Relaxed structures: Pnma SrHfO3(001) on Fd-3m Ge(110)

1 cell of SrHfO3(001) on 2 of Ge(110), with [100] along [001]; the film is strained by −1.8% and −2.1% in the plane and +1.4% along its normal. The learned potential PET-MAD placed the film on the substrate, for up to three pairs of terminations. DFT then relaxed up to 6 Å on each side of the interface, with the rest of the substrate held and the rest of the film rigid, and the same atoms of each slab alone.

The interface (44 Ge, 4 H, 14 Hf, 42 O and 14 Sr atoms), relaxed in r2SCAN+rVV10:
118
Lattice="0 5.658 0 -8.0016 0 0 0 0 56" pbc="T T F"
H -7.991 1.942 6.77
H -3.99 1.942 6.77
H -6 5.136 6.766
H -1.999 5.136 6.766
Ge -7.998 2.852 8.012
Ge -3.997 2.852 8.012
Ge -5.997 4.229 8.012
Ge -1.997 4.229 8.012
Ge -5.998 0.001 9.984
Ge -1.997 0.001 9.984
Ge -7.998 1.418 9.983
Ge -3.997 1.418 9.983
Ge -8 2.829 11.986
Ge -3.999 2.829 11.986
Ge -5.999 4.246 11.986
Ge -1.998 4.246 11.986
Ge -6.001 0 13.986
Ge -2 0 13.986
Ge -4.001 1.415 13.986
Ge 0 1.415 13.986
Ge -4.001 2.829 15.987
Ge 0 2.829 15.987
Ge -6.001 4.244 15.987
Ge -2 4.244 15.987
Ge -6.001 0 17.987
Ge -2 0 17.987
Ge -4.001 1.415 17.987
Ge 0 1.415 17.987
Ge -4.001 2.829 19.988
Ge 0 2.829 19.988
Ge -6.001 4.244 19.988
Ge -2 4.244 19.988
Ge -6.001 0 21.988
Ge -2 0 21.988
Ge -4.001 1.415 21.988
Ge 0 1.415 21.988
Ge -7.995 2.832 23.991
Ge -4.009 2.831 23.991
Ge -2.001 4.236 23.985
Ge -6.002 4.256 23.993
Ge -3.999 1.385 25.974
Ge -0.004 1.384 25.973
Ge -6.002 5.627 26.026
Ge -2.001 5.642 25.983
Ge -3.939 2.968 27.852
Ge -0.059 2.967 27.851
Ge -6.003 4.361 28.13
Ge -2 4.496 28.135
O -3.855 2.095 29.554
O -0.119 2.093 29.553
Sr -5.985 0.967 30.311
Sr -1.984 0.845 30.692
Hf -7.973 3.648 30.902
Hf -3.991 3.647 30.907
O -5.982 3.354 31.059
O -1.981 3.795 31.239
O -7.723 5.491 31.757
O -4.245 5.492 31.757
O -7.98 2.585 32.574
O -3.984 2.586 32.579
O -1.982 0.65 33.263
Hf -7.992 0.791 33.604
Hf -3.974 0.789 33.606
Sr -5.983 3.673 33.67
Sr -1.98 3.52 33.762
O -5.983 0.792 33.983
O -3.779 4.861 34.93
O -0.186 4.87 34.938
O -3.672 2 35.273
O -0.294 2.014 35.261
O -5.982 3.5 36.127
Sr -1.983 0.645 36.548
Sr -5.983 0.873 36.584
Hf -7.983 3.586 36.566
Hf -3.982 3.587 36.567
O -1.984 3.663 37.003
O -7.671 5.159 37.871
O -4.295 5.173 37.859
O -7.677 2.331 38.183
O -4.29 2.344 38.194
O -1.985 0.826 39.05
Hf -7.984 0.758 39.489
Hf -3.983 0.758 39.488
Sr -1.981 3.474 39.506
Sr -5.984 3.701 39.471
O -5.982 0.68 39.926
O -3.677 4.829 40.78
O -0.29 4.843 40.792
O -3.672 2 41.117
O -0.294 2.014 41.106
O -5.982 3.5 41.972
Sr -1.983 0.645 42.393
Sr -5.983 0.873 42.429
Hf -7.983 3.586 42.41
Hf -3.982 3.587 42.411
O -1.984 3.663 42.847
O -7.671 5.159 43.716
O -4.295 5.173 43.703
O -7.677 2.331 44.028
O -4.29 2.344 44.039
O -1.983 0.83 44.929
Sr -1.983 3.451 45.303
Sr -5.987 3.696 45.338
Hf -7.977 0.787 45.359
Hf -3.991 0.789 45.358
O -5.984 0.597 45.785
O -3.716 4.722 46.509
O -0.255 4.725 46.516
O -3.786 2.005 46.983
O -0.172 2.009 46.98
Hf -3.929 3.814 48.232
Hf -0.035 3.815 48.235
Sr -5.981 0.897 48.292
O -5.981 3.406 48.268
Sr -1.98 0.877 48.423
O -1.981 3.352 48.737
O -7.933 5.484 49.192
O -4.024 5.484 49.189

The strained slab of Pnma SrHfO3(001) alone (14 Hf, 42 O and 14 Sr atoms), relaxed in r2SCAN+rVV10:
70
Lattice="0 5.658 0 -8.0016 0 0 0 0 33.6" pbc="T T F"
O -3.935 1.685 7.101
O -0.026 1.684 7.098
O -5.98 3.814 7.548
Sr -5.981 0.622 7.859
Sr -1.98 0.602 7.996
O -1.98 3.735 8.039
Hf -7.923 3.348 8.059
Hf -4.037 3.349 8.062
O -7.79 5.141 9.318
O -4.172 5.145 9.315
O -7.688 2.426 9.768
O -4.267 2.43 9.774
O -1.979 0.917 10.494
Hf -7.989 0.721 10.938
Hf -3.971 0.72 10.94
Sr -1.977 3.469 10.952
Sr -5.981 3.72 10.987
O -5.98 0.66 11.366
O -3.654 4.828 12.254
O -0.305 4.838 12.262
O -3.669 1.985 12.586
O -0.292 1.999 12.575
O -5.979 3.485 13.441
Sr -1.98 0.63 13.862
Sr -5.981 0.858 13.898
Hf -7.981 3.571 13.88
Hf -3.98 3.572 13.88
O -1.982 3.647 14.316
O -7.668 5.143 15.185
O -4.292 5.158 15.173
O -7.674 2.316 15.497
O -4.287 2.329 15.508
O -1.982 0.81 16.364
Hf -7.981 0.742 16.803
Hf -3.981 0.743 16.802
Sr -1.979 3.459 16.82
Sr -5.981 3.686 16.785
O -5.98 0.664 17.24
O -3.675 4.813 18.094
O -0.287 4.828 18.106
O -3.669 1.985 18.431
O -0.292 1.999 18.419
O -5.979 3.485 19.286
Sr -1.98 0.63 19.707
Sr -5.981 0.858 19.742
Hf -7.981 3.571 19.724
Hf -3.98 3.572 19.725
O -1.982 3.647 20.161
O -7.668 5.143 21.029
O -4.292 5.158 21.017
O -7.674 2.316 21.341
O -4.287 2.329 21.353
O -1.98 0.815 22.242
Sr -1.98 3.436 22.617
Hf -7.974 0.772 22.673
Hf -3.989 0.773 22.671
Sr -5.985 3.681 22.652
O -5.981 0.582 23.099
O -3.714 4.707 23.823
O -0.253 4.71 23.829
O -3.784 1.99 24.296
O -0.17 1.994 24.294
Hf -3.926 3.799 25.545
Hf -0.033 3.8 25.549
Sr -5.978 0.882 25.606
O -5.979 3.391 25.581
Sr -1.978 0.862 25.737
O -1.978 3.336 26.051
O -7.931 5.469 26.506
O -4.022 5.469 26.503

The interface (44 Ge, 4 H, 14 Hf, 42 O and 14 Sr atoms), relaxed in r2SCAN+rVV10:
118
Lattice="0 5.658 0 -8.0016 0 0 0 0 56" pbc="T T F"
H -7.991 1.942 6.732
H -3.99 1.942 6.732
H -6 5.136 6.728
H -1.999 5.136 6.728
Ge -7.998 2.852 7.974
Ge -3.997 2.852 7.974
Ge -5.997 4.229 7.974
Ge -1.997 4.229 7.974
Ge -5.998 0.001 9.945
Ge -1.997 0.001 9.945
Ge -7.998 1.418 9.945
Ge -3.997 1.418 9.945
Ge -8 2.829 11.948
Ge -3.999 2.829 11.948
Ge -5.999 4.246 11.947
Ge -1.998 4.246 11.947
Ge -6.001 0 13.948
Ge -2 0 13.948
Ge -4.001 1.415 13.948
Ge 0 1.415 13.948
Ge -4.001 2.829 15.949
Ge 0 2.829 15.949
Ge -6.001 4.244 15.949
Ge -2 4.244 15.949
Ge -6.001 0 17.949
Ge -2 0 17.949
Ge -4.001 1.415 17.949
Ge 0 1.415 17.949
Ge -4.001 2.829 19.95
Ge 0 2.829 19.95
Ge -6.001 4.244 19.95
Ge -2 4.244 19.95
Ge -6.001 0 21.95
Ge -2 0 21.95
Ge -4.001 1.415 21.95
Ge 0 1.415 21.95
Ge -7.985 2.836 23.949
Ge -1.995 4.236 23.944
Ge -3.996 2.831 23.951
Ge -5.986 4.254 23.956
Ge -1.98 0.042 25.912
Ge -7.969 1.417 25.937
Ge -4 1.403 25.95
Ge -5.994 5.635 25.976
Ge -1.809 4.19 27.824
Ge -4.098 2.948 27.866
Ge -7.938 2.671 28.013
Ge -6.065 4.373 28.061
O -1.248 5.16 29.365
O -4.493 1.983 29.464
Sr -6.931 0.739 30.351
Hf -0.852 3.63 30.722
Sr -2.881 0.691 30.757
Hf -4.903 3.504 30.801
O -6.877 3.145 30.941
O -2.88 3.752 31.039
O -5.162 5.311 31.763
O -0.437 5.034 32.042
O -1.029 2.147 32.167
O -4.818 2.422 32.477
O -2.881 0.413 33.265
Hf -4.873 0.67 33.578
Hf -0.884 0.665 33.591
Sr -2.849 3.448 33.621
Sr -6.886 3.524 33.56
O -6.877 0.825 33.943
O -4.713 4.721 34.862
O -1.071 4.745 34.914
O -4.559 1.888 35.218
O -1.181 1.902 35.206
O -6.869 3.388 36.073
Sr -2.869 0.533 36.494
Sr -6.87 0.761 36.53
Hf -4.869 3.475 36.512
Hf -0.868 3.474 36.511
O -2.871 3.55 36.948
O -0.556 5.046 37.817
O -5.181 5.061 37.804
O -5.177 2.232 38.14
O -0.562 2.219 38.129
O -2.871 0.713 38.996
Hf -4.87 0.646 39.434
Hf -0.869 0.645 39.434
Sr -6.87 3.589 39.416
Sr -2.868 3.362 39.452
O -6.869 0.568 39.871
O -4.564 4.716 40.726
O -1.177 4.731 40.738
O -4.559 1.888 41.063
O -1.181 1.902 41.051
O -6.869 3.388 41.917
Sr -2.869 0.533 42.339
Sr -6.87 0.761 42.374
Hf -4.869 3.475 42.357
Hf -0.868 3.474 42.356
O -2.871 3.55 42.793
O -5.181 5.061 43.649
O -0.556 5.046 43.661
O -5.177 2.232 43.984
O -0.562 2.219 43.973
O -2.874 0.624 44.847
Hf -0.87 0.622 45.288
Hf -4.869 0.689 45.298
Sr -2.837 3.435 45.26
Sr -6.88 3.556 45.313
O -6.872 0.611 45.704
O -4.662 4.604 46.435
O -1.228 2.142 46.623
O -1.081 4.902 46.815
O -4.606 1.854 46.984
O -6.868 3.414 48.087
Sr -6.855 0.646 48.206
Hf -0.921 3.183 48.23
Hf -4.82 3.689 48.161
Sr -2.84 0.585 48.344
O -2.858 3.527 48.666
O -4.945 5.341 49.168
O -0.8 1.542 49.26

The strained slab of Pnma SrHfO3(001) alone (14 Hf, 42 O and 14 Sr atoms), relaxed in r2SCAN+rVV10:
70
Lattice="0 5.658 0 -8.0016 0 0 0 0 33.6" pbc="T T F"
O -4.769 1.627 7.041
O -0.916 5.395 6.995
O -6.856 3.441 7.565
Sr -6.867 0.707 7.876
Sr -2.859 0.66 8.025
Hf -0.794 3.754 8.008
Hf -4.892 3.269 8.051
O -2.842 3.507 8.147
O -5.097 5.099 9.232
O -0.616 2.017 9.386
O -0.531 4.765 9.644
O -5.066 2.34 9.764
O -2.844 0.703 10.52
Hf -4.843 0.616 10.925
Hf -0.843 0.668 10.942
Sr -2.825 3.404 10.915
Sr -6.851 3.523 10.964
O -6.842 0.658 11.364
O -4.557 4.711 12.207
O -1.182 4.782 12.309
O -4.532 1.898 12.566
O -1.155 1.913 12.555
O -6.842 3.398 13.421
Sr -2.843 0.543 13.842
Sr -6.844 0.771 13.878
Hf -4.843 3.485 13.86
Hf -0.842 3.484 13.86
O -2.845 3.561 14.296
O -5.155 5.071 15.153
O -0.529 5.057 15.165
O -5.151 2.242 15.488
O -0.536 2.229 15.477
O -2.845 0.724 16.344
Hf -4.844 0.656 16.782
Hf -0.843 0.655 16.783
Sr -2.842 3.373 16.8
Sr -6.844 3.599 16.765
O -6.843 0.578 17.22
O -4.538 4.727 18.074
O -1.151 4.741 18.086
O -4.532 1.898 18.411
O -1.155 1.913 18.399
O -6.842 3.398 19.266
Sr -2.843 0.543 19.687
Sr -6.844 0.771 19.722
Hf -4.843 3.485 19.705
Hf -0.842 3.484 19.704
O -2.845 3.561 20.141
O -5.155 5.071 20.997
O -0.529 5.057 21.009
O -5.151 2.242 21.333
O -0.536 2.229 21.321
O -2.848 0.635 22.195
Hf -0.844 0.632 22.636
Hf -4.843 0.7 22.646
Sr -2.81 3.445 22.608
Sr -6.854 3.566 22.661
O -6.845 0.621 23.052
O -4.636 4.615 23.784
O -1.201 2.152 23.971
O -1.055 4.912 24.163
O -4.58 1.865 24.332
O -6.842 3.424 25.435
Hf -4.794 3.699 25.509
Sr -6.829 0.657 25.554
Hf -0.895 3.193 25.578
Sr -2.814 0.596 25.692
O -2.832 3.537 26.015
O -4.919 5.351 26.516
O -0.774 1.552 26.608
